Relaxed structures: amorphous SiO2/HfO2 with an oxide layer of 50% Be and 50% Ta

Each slab has the added oxide between SiO2 below and HfO2 above. Learned potentials melted, quenched and relaxed it. DFT then relaxed only its middle, for up to 12 steps.

A slab (Be4Hf24O110Si24Ta4), relaxed in r2SCAN:
166
Lattice="10.5 0 0 0 10.5 0 0 0 29" pbc="T T F"
O 8.244 7.063 5.248
O 8.393 4.509 5.258
O 7.973 9.884 5.333
O 0.347 5.81 5.469
O 7.394 2.097 5.6
O 5.726 4.216 5.733
O 3.001 4.612 5.762
Si 9.213 5.822 5.784
O 9.852 1.128 5.936
Si 7.237 3.66 6.037
Si 8.248 0.815 6.109
Si 8.273 8.459 6.09
O 0.649 3.451 6.18
Si 1.443 4.853 6.273
O 4.195 2.248 6.369
Si 4.308 3.884 6.456
O 9.821 8.393 6.526
Si 0.405 1.994 6.817
O 1.873 1.411 7.067
O 1.326 9.439 7.336
O 9.158 5.789 7.411
Si 3.43 1.327 7.457
O 7.431 8.527 7.505
O 7.485 3.846 7.65
O 3.8 10.243 7.561
O 7.784 0.582 7.663
O 1.698 5.361 7.803
Si 0.031 8.687 7.929
O 4.382 4.26 8.06
O 3.086 7.684 8.124
O 10.147 2.132 8.212
Si 2.68 9.255 8.184
Si 8.338 4.94 8.508
Si 7.905 9.722 8.543
Si 1.965 6.646 8.742
O 0.535 7.417 8.799
O 3.798 1.893 8.929
O 9.495 9.501 8.873
Si 4.485 3.31 9.413
O 7.308 5.78 9.434
O 9.293 4.161 9.573
Si 10.087 2.77 9.654
O 2.38 9.627 9.742
O 5.955 2.913 9.926
O 7.089 9.967 9.872
O 2.287 6.181 10.243
O 1.018 2.861 10.459
O 9.525 1.621 10.719
O 3.799 4.121 10.669
Si 7.487 6.474 10.884
O 9.026 6.949 10.944
Be 6.882 2.603 10.973
O 6.504 7.752 11.045
O 0.454 8.664 11.315
Si 7.02 9.27 11.329
Si 1.812 9.503 11.251
Si 2.976 5.304 11.416
Si 0.454 1.743 11.554
O 1.426 0.503 11.755
Si 9.639 8.04 11.991
O 8.455 9.187 12.094
O 5.989 10.201 12.125
O 7.603 2.958 12.194
O 7.167 5.529 12.154
O 2.917 8.843 12.207
O 3.833 6.347 12.334
O 1.883 4.719 12.497
O 0.185 2.442 12.995
Si 7.124 4.206 13.039
Si 3.555 7.708 13.188
O 9.956 7.349 13.37
O 5.686 3.962 13.773
O 4.938 8.341 13.755
Ta 1.236 3.653 13.944
Ta 5.455 10.188 13.982
O 3.911 0.587 14.215
O 2.818 2.737 14.19
O 7.028 0.913 14.254
Be 10.447 6.618 14.546
O 2.586 7.497 14.488
O 7.823 4.505 14.617
O 10.451 5.007 14.737
Si 6.218 4.267 15.289
O 1.374 10.329 15.261
Ta 2.599 1.292 15.648
Be 9.132 4.639 15.559
O 1.035 2.744 15.726
O 5.999 9.765 15.786
O 5.524 5.555 15.907
O 0.04 7.369 15.903
Ta 7.748 0.635 15.953
Hf 2.061 8.632 16.049
O 8.771 9.619 15.952
O 9.07 1.899 16.277
O 6.352 3.057 16.326
Be 9.379 8.313 16.42
O 3.427 10.099 16.532
O 3.912 2.055 16.794
O 9.131 4.685 17.128
O 3.74 7.901 17.414
Hf 0.041 2.655 17.522
Hf 5.133 9.638 17.645
O 6.724 0.669 17.683
O 1.475 1.235 17.674
Hf 5.063 6.355 17.727
O 8.983 7.702 17.782
O 1.325 7.968 17.88
O 6.301 7.983 17.889
Hf 5.059 3.201 17.959
O 0.991 4.482 17.993
O 3.722 4.722 17.977
Hf 0.035 6.343 18.009
O 6.417 5.031 18.395
O 8.971 2.443 18.867
Hf 8.108 4.296 19.068
O 3.756 9.957 19.199
Hf 7.781 8.266 19.301
O 6.455 2.777 19.442
Hf 2.754 8.074 19.357
Hf 2.264 0.9 19.493
O 3.72 2.626 19.456
Hf 2.373 4.279 19.485
O 8.916 10.054 19.492
Hf 7.437 1.011 19.563
O 9.363 5.865 19.611
O 4.322 6.662 19.637
O 6.368 9.728 19.802
O 1.11 2.637 19.944
O 1.452 6.428 19.889
O 1.26 9.78 19.973
O 6.867 7.102 20.736
O 9.136 8.1 20.995
O 8.541 3.937 21.114
O 3.448 4.507 21.253
Hf 9.873 10.037 21.327
O 3.465 1.128 21.413
O 6.079 1.126 21.362
O 8.786 1.23 21.391
O 5.976 4.573 21.372
O 3.515 7.977 21.377
O 0.694 4.6 21.596
Hf 0.024 6.596 21.579
Hf 4.955 2.854 21.749
Hf 5.061 6.387 21.779
O 0.765 0.941 21.92
Hf 10.123 2.798 21.856
O 0.787 8.545 22.126
Hf 4.862 10.067 22.091
Hf 7.636 7.809 22.45
O 5.661 8.336 22.581
Hf 7.548 4.501 22.774
O 8.94 6.233 22.786
Hf 7.415 1.187 22.927
Hf 2.241 4.603 22.898
O 8.375 9.708 22.889
Hf 2.481 7.95 23.035
Hf 2.341 1.323 23.059
O 3.588 2.924 23.289
O 6.309 2.94 23.257
O 3.666 6.215 23.298
O 6.51 6.175 23.276
O 1.212 6.359 23.34
O 8.784 2.857 23.408
O 1.111 2.933 23.461
O 3.042 9.905 23.484
O 5.799 0.244 23.666

A slab (Be4Hf24O110Si24Ta4), relaxed in r2SCAN:
166
Lattice="10.5 0 0 0 10.5 0 0 0 29" pbc="T T F"
O 4.413 2.258 5.4
O 3.94 5.146 5.451
O 2.058 3.404 5.589
O 4.41 7.723 5.705
O 5.436 10.142 5.792
O 2.868 0.084 5.861
Si 3.628 3.621 5.934
O 1.858 6.798 5.86
O 9.622 7.086 5.909
Si 4.308 0.776 6.149
O 0.536 1.276 6.098
O 7.02 7.79 6.066
Si 3.434 6.524 6.186
O 0.703 9.109 6.279
O 10.113 3.799 6.43
Si 5.616 8.594 6.356
Si 0.883 2.815 6.518
O 7.891 5.193 6.539
Si 0.564 7.515 6.536
Si 1.424 10.497 6.598
Si 8.194 6.815 6.66
Si 8.693 3.921 7.203
O 8.135 2.381 7.251
O 3.928 3.719 7.523
O 4.317 1.161 7.741
O 3.536 6.479 7.796
O 1.507 2.741 8.035
O 5.439 8.671 7.972
O 0.491 7.145 8.133
O 1.609 0.13 8.22
O 8.406 7.182 8.241
O 6.822 0.281 8.269
Si 7.302 1.797 8.535
Si 4.563 2.6 8.478
O 6.127 2.892 8.576
O 8.848 4.271 8.764
Si 1.221 1.483 9.022
Si 6.03 9.64 9.123
O 10.131 1.605 9.218
Si 9.74 7.282 9.179
Si 3.477 6.364 9.392
O 2.273 5.324 9.864
O 2.94 7.818 9.883
O 4.02 2.788 9.972
O 9.771 8.661 10.017
O 7.809 1.76 10.076
O 4.847 10.488 10.1
O 4.863 5.944 10.189
Si 8.87 4.703 10.303
O 9.931 5.998 10.299
O 2.007 1.358 10.376
O 6.453 8.797 10.431
Si 9.334 1.791 10.603
Be 3.476 1.104 10.661
O 7.464 5.302 10.783
O 9.511 3.394 11.098
Si 5.949 5.49 11.375
Si 2.609 8.31 11.395
O 9.752 0.509 11.487
O 1.335 9.266 11.492
Si 10.189 9.406 11.458
Si 5.363 9.592 11.472
Si 4.27 3.063 11.621
Ta 1.698 5.22 11.679
O 5.586 3.954 11.816
O 4.005 8.856 11.937
O 4.007 1.561 12.025
O 3.079 4.104 12.124
O 2.226 6.894 12.213
O 5.943 6.498 12.625
O 9.492 8.672 12.647
O 6.165 10.226 12.629
O 0.635 4.595 13.114
Be 7.178 9.841 13.65
Be 8.946 8.062 13.917
O 7.355 8.287 14.057
O 7.955 0.532 14.232
O 2.042 2.125 14.188
Si 6.116 7.171 14.166
O 4.744 2.092 14.305
O 3.355 10.152 14.29
Si 3.347 1.213 14.562
O 4.781 7.874 14.636
O 10.007 2.443 14.848
Ta 0.999 3.654 14.756
O 9.758 7.315 14.938
O 6.577 5.95 15.155
Be 3.892 9.008 15.202
Ta 8.713 1.377 15.663
O 2.546 4.392 15.684
O 7.328 3.158 16.01
O 10.468 4.675 15.972
Hf 5.552 2.12 16.054
O 9.867 10.473 16.147
O 3.514 1.337 16.227
O 6.825 0.448 16.52
Hf 10.147 6.521 16.579
O 3.595 9.111 16.752
Hf 6.743 5.031 16.882
O 4.968 3.796 17.078
Hf 3.283 5.224 17.319
O 8.365 6.156 17.55
O 1.634 6.446 17.466
O 5.051 6.227 17.573
O 1.384 1.368 17.745
O 8.848 1.639 17.701
Hf 3.236 0.152 17.874
O 10.16 8.266 17.862
O 5.143 1.367 17.984
O 6.757 8.455 17.983
Hf 10.301 10.466 18.077
Ta 6.652 10.392 18.331
O 1.646 9.569 18.791
O 6.861 3.832 18.867
O 3.098 3.949 18.863
O 4.924 9.688 19.02
O 8.467 9.802 18.987
O 10.309 3.833 19.055
Hf 1.402 7.634 19.14
Hf 5.136 7.648 19.071
Hf 8.465 7.704 19.091
Hf 4.971 2.893 19.214
Hf 1.411 2.664 19.255
Hf 8.628 2.836 19.266
O 3.273 6.859 19.591
O 6.856 1.319 19.735
O 3.281 1.522 19.714
O 10.285 1.33 19.78
O 6.766 6.712 19.787
O 10.217 6.739 19.789
O 1.522 2.633 21.361
O 5.023 2.631 21.359
O 8.524 2.631 21.359
O 1.522 7.884 21.369
O 5.022 7.882 21.363
O 8.527 7.881 21.366
O 1.525 0.106 21.558
O 5.025 0.105 21.556
O 8.528 0.104 21.558
O 1.525 5.358 21.561
O 5.023 5.357 21.56
O 8.526 5.356 21.559
Hf 3.275 1.22 21.844
Hf 6.777 1.219 21.843
Hf 10.276 1.22 21.845
Hf 6.776 6.47 21.85
Hf 3.274 6.472 21.852
Hf 10.275 6.472 21.853
Hf 1.524 3.884 22.947
Hf 5.024 3.882 22.945
Hf 8.525 3.882 22.945
Hf 5.025 9.135 22.948
Hf 8.527 9.134 22.949
Hf 1.525 9.136 22.951
O 3.277 2.589 23.315
O 6.775 2.59 23.313
O 10.272 2.588 23.318
O 3.28 7.841 23.323
O 6.772 7.841 23.318
O 10.273 7.839 23.327
O 3.273 5.03 23.375
O 6.775 5.03 23.373
O 10.275 5.029 23.375
O 3.274 10.283 23.371
O 6.777 10.282 23.37
O 10.277 10.281 23.374

A slab (Be4Hf24O110Si24Ta4), relaxed in r2SCAN:
166
Lattice="10.5 0 0 0 10.5 0 0 0 29" pbc="T T F"
O 0.461 9.756 5.353
O 0.655 1.933 5.458
O 9.621 7.134 5.548
O 3.019 0.403 5.786
O 9.746 4.379 5.852
Si 1.363 0.512 5.962
Si 9.87 8.713 6.047
O 8.379 9.39 6.036
Si 10.28 2.947 6.443
Si 9.252 5.818 6.496
O 5.738 10.232 6.466
Si 4.124 10.233 6.843
O 7.651 5.815 6.901
O 3.642 8.702 6.904
O 8.962 2.128 6.981
O 4.944 6.432 6.979
Si 7.14 9.61 7.093
O 2.16 6.698 7.442
O 0.056 8.493 7.499
O 1.25 0.537 7.579
Si 3.674 7.267 7.615
Si 6.43 6.566 7.694
O 0.745 3.134 7.759
O 6.796 8.162 7.757
O 10.139 5.967 7.852
Si 0.728 7.141 8.095
O 7.773 0.113 8.207
O 4.055 0.388 8.337
Si 8.644 1.46 8.433
Si 0.999 1.764 8.615
O 10.069 1.305 9.245
O 6.143 5.999 9.216
O 3.961 7.389 9.21
O 2.271 2.004 9.542
O 7.829 2.38 9.572
Si 3.396 0.841 9.726
O 0.971 7.346 9.663
Si 5.218 6.935 10.152
O 9.086 8.018 10.525
O 2.62 10.207 10.541
O 4.591 1.406 10.595
O 6.258 8.097 10.615
Si 0.113 7.697 10.974
Si 7.728 2.758 11.166
Si 7.705 8.129 11.394
O 8.261 4.259 11.525
O 4.741 6.171 11.497
O 6.209 2.897 11.741
O 0.798 8.927 11.754
Si 2.301 9.47 11.935
Si 4.908 2 12.043
O 0.262 6.476 12.005
O 3.521 8.403 12.019
O 8.502 1.628 12.075
O 7.641 9.534 12.127
O 7.785 6.779 12.331
O 3.66 2.907 12.596
Si 8.13 5.263 12.804
O 5.311 0.761 13.029
Be 6.443 9.981 12.975
Ta 4.492 7.181 13.117
O 1.225 2.272 13.341
O 2.222 10.37 13.3
O 1.666 4.824 13.377
Si 2.397 3.377 13.525
Si 0.386 5.847 13.484
Si 8.708 1.005 13.557
O 5.734 8.559 13.639
O 9.485 5.065 13.667
O 10.128 0.201 13.847
O 6.947 4.996 13.884
O 4.426 5.165 14.01
Si 1.138 0.823 14.06
O 7.371 0.277 14.239
O 3.003 7.295 14.165
Be 5.854 1.151 14.533
O 8.889 2.295 14.541
Si 5.721 4.311 14.655
O 0.343 6.966 14.689
O 6.082 2.723 14.774
O 2.911 3.313 15.096
O 8.471 8.517 15.334
Be 3.537 4.758 15.472
Hf 6.514 8.938 15.634
O 5.379 0.163 15.706
O 1.512 1.115 15.65
O 1.599 8.943 15.942
O 5.131 7.473 16.028
Ta 10.177 8.282 15.983
Hf 3.126 7.623 16.109
Be 2.192 2.488 16.23
Ta 8.158 2.663 16.226
O 5.128 4.644 16.167
O 2.5 5.63 16.283
O 8.12 4.464 16.409
O 9.569 2.289 17.314
O 6.808 1.89 17.442
O 3.604 9.353 17.431
O 10.33 9.681 17.401
O 9.93 7.185 17.461
O 6.754 9.515 17.519
Hf 1.809 10.404 17.472
O 3.415 1.337 17.57
O 1.782 3.164 17.557
O 7.07 6.934 17.717
Hf 5.257 0.42 17.789
Hf 5.307 5.827 17.851
O 0.054 4.855 17.997
O 3.345 6.886 18.04
Hf 8.582 5.514 18.178
Ta 1.914 5.27 18.312
O 3.807 4.491 18.579
O 6.601 4.572 18.638
Hf 10.461 2.908 19.142
Hf 3.173 2.659 19.179
O 1.696 9.255 19.191
Hf 7.152 2.752 19.349
Hf 6.993 8.349 19.253
Hf 10.268 8.355 19.259
Hf 3.573 8.381 19.364
O 5.172 1.795 19.541
O 8.783 4.049 19.539
O 8.65 9.352 19.547
O 5.197 9.575 19.462
O 1.514 1.424 19.565
O 1.455 6.674 19.619
O 8.704 6.837 19.734
O 5.215 6.948 19.678
O 8.725 1.601 19.756
O 1.661 4.035 19.813
O 3.394 2.699 21.359
O 6.896 2.7 21.36
O 10.397 2.698 21.362
O 3.397 7.949 21.357
O 6.899 7.951 21.356
O 10.399 7.951 21.355
O 3.396 0.172 21.552
O 6.898 0.174 21.554
O 10.396 0.171 21.556
O 3.397 5.423 21.555
O 6.894 5.422 21.554
O 10.393 5.423 21.556
Hf 1.646 1.286 21.843
Hf 5.147 1.287 21.841
Hf 8.648 1.288 21.845
Hf 1.645 6.536 21.84
Hf 5.146 6.538 21.841
Hf 8.644 6.536 21.842
Hf 3.396 3.95 22.944
Hf 6.893 3.95 22.944
Hf 10.395 3.95 22.946
Hf 3.396 9.2 22.942
Hf 6.897 9.201 22.942
Hf 10.396 9.198 22.943
O 1.646 2.655 23.316
O 5.145 2.654 23.314
O 8.647 2.656 23.317
O 1.645 7.905 23.311
O 5.148 7.906 23.312
O 8.646 7.905 23.313
O 1.645 5.096 23.367
O 5.145 5.096 23.368
O 8.642 5.096 23.37
O 1.647 10.346 23.369
O 5.146 10.346 23.366
O 8.645 10.347 23.371

A slab (Be4Hf24O110Si24Ta4), relaxed in r2SCAN:
166
Lattice="10.5 0 0 0 10.5 0 0 0 29" pbc="T T F"
O 3.448 8.718 5.298
O 6.03 9.548 5.428
O 0.634 7.739 5.453
O 8.596 8.468 5.787
O 4.009 0.845 5.895
Si 2.166 7.961 6.024
Si 4.506 9.771 6.01
O 7.993 0.663 6.06
O 9.42 3.087 6.178
Si 7.485 9.611 6.201
O 9.349 5.873 6.27
O 2.666 6.396 6.25
Si 9.773 7.464 6.343
O 10.472 0.589 6.444
O 3.148 3.468 6.362
Si 9.185 1.55 6.738
Si 3.411 1.947 6.957
Si 9.834 4.478 6.983
Si 2.521 4.906 6.958
O 0.948 4.583 7.132
O 1.863 9.152 7.139
Si 1.078 0.036 7.5
O 2.069 1.305 7.615
O 4.611 9.432 7.607
O 7.209 9.273 7.764
O 10.144 7.732 7.919
O 8.902 1.745 8.338
O 4.399 2.02 8.255
O 3.348 5.159 8.316
O 9.188 4.302 8.472
Si 5.838 8.989 8.562
O 0.243 10.16 8.84
O 5.655 7.423 8.95
Si 10.325 8.661 9.227
Si 9.083 2.945 9.435
Si 3.995 2.113 9.826
Si 3.417 4.951 9.914
O 5.76 9.791 9.966
O 3.018 3.383 10.087
O 1.02 8.009 10.085
O 8.96 8.842 10.084
O 4.957 5.337 10.33
Si 6.007 6.559 10.278
O 10.25 2.332 10.431
O 7.585 6.209 10.382
O 3.343 0.763 10.518
O 7.905 3.305 10.501
O 5.276 2.448 10.747
O 2.363 5.852 10.719
O 10.211 5.944 11.002
Si 1.112 6.774 11.135
O 5.79 7.593 11.528
Si 5.935 9.196 11.457
Si 8.721 6.271 11.572
Si 8.805 9.255 11.661
O 9.8 0.027 11.901
Si 10.175 1.648 11.935
O 7.308 9.793 12.029
Si 3.528 0.358 12.08
Si 7.914 3.497 12.132
Si 5.044 2.822 12.325
O 8.821 7.735 12.312
O 4.629 9.602 12.372
O 8.312 5.029 12.538
O 1.285 7.436 12.583
O 8.99 2.459 12.736
O 4.091 4.056 12.688
O 2.187 10.213 12.666
O 6.532 3.11 12.841
O 4.251 1.513 12.92
O 0.919 2.005 12.872
Be 4.581 8.652 13.825
Ta 1.655 8.852 13.848
O 3.282 8.055 14.26
O 10.337 9.003 14.339
O 5.026 5.935 14.412
O 1.94 4.433 14.461
Ta 3.808 4.472 14.573
Hf 0.593 2.866 14.699
O 5.776 8.692 14.711
O 4.731 3.04 15.201
O 9.796 1.387 15.474
O 6.908 1.393 15.599
O 1.858 9.892 15.63
O 1.96 2.127 15.814
O 9.875 4.109 15.816
Be 5.564 2.052 16.066
Hf 5.473 6.875 16.065
Hf 6.438 9.996 16.133
Hf 10.23 9.956 16.095
O 4.666 0.632 16.276
Be 8.357 1.516 16.265
O 7.276 7.834 16.478
O 3.924 5.119 16.623
O 8.351 10.325 16.808
Hf 2.821 0.766 16.856
O 4.317 8.149 16.942
O 9.966 8.104 16.969
Si 8.574 7.537 17.428
O 8.308 2.675 17.474
Ta 9.616 4.225 17.614
O 8.466 5.909 17.646
O 5.748 2.853 17.729
O 0.592 0.006 17.939
O 0.623 5.425 17.897
O 5.795 5.902 17.969
O 6.13 9.785 18.139
O 3.204 2.566 18.199
Ta 4.489 4.228 18.196
O 0.21 2.667 18.337
O 3.21 10.289 18.746
Be 10.24 1.181 18.838
Hf 4.485 8.699 18.766
O 8.148 7.946 18.995
Hf 7.205 2.596 19.254
O 2.767 7.806 19.296
O 8.718 0.924 19.4
O 3.061 4.747 19.42
O 8.328 4.308 19.471
Hf 7.153 5.994 19.462
Hf 1.51 6.187 19.482
Hf 1.49 9.548 19.528
Hf 1.767 2.931 19.574
Hf 7.454 9.9 19.615
O 5.777 4.325 19.902
O 0.4 7.899 20.029
O 6.154 0.945 20.065
O 0.836 0.997 20.093
O 5.806 7.867 20.057
O 0.61 4.455 20.168
O 1.82 2.677 21.674
O 7.07 2.667 21.675
O 1.822 6.165 21.669
O 7.071 6.169 21.672
O 1.822 9.668 21.673
O 7.072 9.663 21.674
O 4.545 2.666 21.868
O 9.793 2.671 21.865
O 4.546 6.166 21.865
O 9.796 6.169 21.862
O 4.546 9.665 21.865
O 9.798 9.672 21.867
Hf 0.41 0.922 22.158
Hf 5.661 0.916 22.159
Hf 0.413 4.42 22.155
Hf 5.661 4.418 22.157
Hf 0.413 7.918 22.153
Hf 5.664 7.916 22.158
Hf 3.076 2.668 23.256
Hf 8.327 2.668 23.258
Hf 3.077 6.166 23.253
Hf 8.33 6.167 23.255
Hf 3.078 9.665 23.256
Hf 8.328 9.666 23.257
O 1.784 0.924 23.627
O 7.033 0.917 23.628
O 1.785 4.424 23.631
O 7.036 4.421 23.628
O 1.786 7.917 23.625
O 7.037 7.918 23.631
O 4.224 0.915 23.681
O 9.474 0.919 23.683
O 4.226 4.417 23.681
O 9.477 4.419 23.681
O 4.226 7.916 23.682
O 9.478 7.917 23.678

A slab (Be4Hf24O110Si24Ta4), relaxed in r2SCAN:
166
Lattice="10.5 0 0 0 10.5 0 0 0 29" pbc="T T F"
O 0.962 0.732 5.549
O 6.463 9.793 5.496
O 8.982 10.395 5.557
O 8.366 7.775 5.734
O 3.79 0.089 5.777
O 9.45 2.54 5.798
O 7.145 3.904 5.877
O 9.337 5.275 6.107
Si 7.912 9.303 6.075
Si 9.97 1.032 6.157
O 4.889 5.607 6.18
O 4.597 8.189 6.224
Si 5.062 9.721 6.334
Si 2.286 0.317 6.413
O 4.737 3.018 6.42
Si 8.681 3.822 6.445
Si 5.747 4.28 6.612
Si 9.066 6.73 6.789
Si 4.341 6.861 7.085
O 0.046 7.358 7.119
O 1.889 9.407 7.125
O 2.49 1.681 7.287
O 2.732 6.909 7.43
Si 3.699 2.698 7.61
Si 1.471 7.931 7.682
O 7.829 9.237 7.709
O 9.979 0.842 7.773
O 5.452 10.163 7.873
O 8.011 6.479 8.048
O 8.748 3.639 8.065
O 3.157 4.156 8.15
O 6.177 4.528 8.162
O 5.326 6.929 8.395
O 4.516 2.015 8.829
O 0.675 4.201 8.789
Si 6.609 5.971 8.769
Si 6.807 9.943 8.763
O 7.716 0.692 9.274
Si 9.357 0.797 9.279
Si 9.733 3.716 9.34
O 1.322 8.121 9.266
Si 2.146 4.158 9.409
O 9.724 2.224 9.971
O 10.019 9.991 9.998
O 2.375 2.724 10.116
O 6.317 9.079 10.062
Si 3.815 1.999 10.308
O 6.844 5.934 10.327
O 9.41 4.854 10.446
O 2.391 5.295 10.549
Si 0.437 8.732 10.453
O 3.402 0.529 10.797
O 10.009 7.508 10.989
O 4.688 2.816 11.399
Si 9.738 6.005 11.547
Si 5.657 8.896 11.549
O 1.483 9.226 11.593
O 4.036 8.756 11.699
Si 6.867 6.097 11.927
Si 2.923 9.926 11.886
O 0.515 1.211 12.233
Si 2.11 5.185 12.153
O 8.488 0.397 12.332
O 6.241 7.552 12.253
O 0.534 5.554 12.436
O 5.937 10.265 12.351
O 6.066 4.832 12.502
O 8.404 6.067 12.462
O 2.246 3.61 12.595
Si 5.513 3.332 12.706
Be 9.884 0.337 12.798
O 6.677 2.243 12.925
Si 7.097 0.675 13.007
O 3.083 6.078 13.057
O 2.818 0.217 13.348
Ta 1.549 2.083 13.419
O 4.59 3.446 14.048
O 10.306 10.072 14.094
O 0.199 2.965 14.288
O 1.224 7.649 14.517
O 7.08 0.244 14.598
Be 0.575 4.297 14.875
Hf 3.012 6.949 14.852
O 3.903 8.654 14.96
O 8.898 7.888 15.188
O 2.417 1.823 15.252
O 2.117 4.638 15.378
O 7.067 5.604 15.377
Ta 0.071 8.817 15.351
Hf 3.288 10.444 15.542
O 7.298 2.824 15.723
O 10.182 5.204 15.733
Hf 3.771 3.253 15.786
O 4.848 1.312 15.928
Ta 6.856 1.181 16.202
Ta 8.549 6.289 16.175
Be 6.876 4.266 16.286
O 1.381 9.847 16.377
O 5.331 4.061 16.939
O 2.778 6.701 16.888
O 8.363 0.294 17.082
O 10.484 7.212 17.123
Hf 1.206 5.356 17.214
O 8.148 4.537 17.303
O 3.53 10.299 17.593
O 7.955 7.259 17.746
O 2.841 3.788 17.79
Be 1.831 10.171 17.988
O 5.072 7.293 18.232
O 6.33 1.348 18.25
O 0.226 3.889 18.421
O 1.471 1.12 18.563
O 1.515 8.801 18.79
Hf 4.918 4.135 18.917
Hf 3.145 7.408 18.876
Hf 8.08 0.286 19.04
Hf 4.767 0.244 19.077
Hf 8.635 4.094 19.099
O 1.422 6.208 19.071
Hf 10.429 7.604 19.067
Hf 1.776 2.835 19.194
Hf 6.684 7.327 19.212
O 6.606 5.105 19.323
O 6.478 9.48 19.253
O 8.884 2.112 19.63
O 4.052 2.244 19.617
O 9.217 9.179 19.64
O 3.874 5.574 19.707
O 9.283 5.857 19.719
O 3.939 9.086 19.795
O 2.533 0.398 21.316
O 7.786 0.404 21.302
O 2.534 3.888 21.323
O 7.786 3.9 21.302
O 2.536 7.386 21.316
O 7.788 7.398 21.299
O 5.056 0.4 21.5
O 10.311 0.4 21.512
O 5.059 3.898 21.505
O 10.312 3.898 21.515
O 5.06 7.396 21.496
O 10.314 7.401 21.507
Hf 3.939 2.148 21.802
Hf 9.195 2.15 21.794
Hf 3.941 5.646 21.801
Hf 9.197 5.65 21.79
Hf 3.943 9.146 21.793
Hf 9.198 9.15 21.791
Hf 1.279 0.396 22.903
Hf 6.527 0.401 22.885
Hf 1.277 3.895 22.907
Hf 6.53 3.9 22.887
Hf 1.278 7.395 22.901
Hf 6.529 7.399 22.882
O 0.126 2.147 23.331
O 2.57 2.14 23.28
O 5.378 2.15 23.321
O 7.817 2.154 23.259
O 2.569 5.645 23.275
O 0.126 5.65 23.327
O 5.379 5.653 23.321
O 7.818 5.654 23.254
O 0.127 9.148 23.328
O 2.57 9.141 23.264
O 5.378 9.15 23.315
O 7.817 9.151 23.252
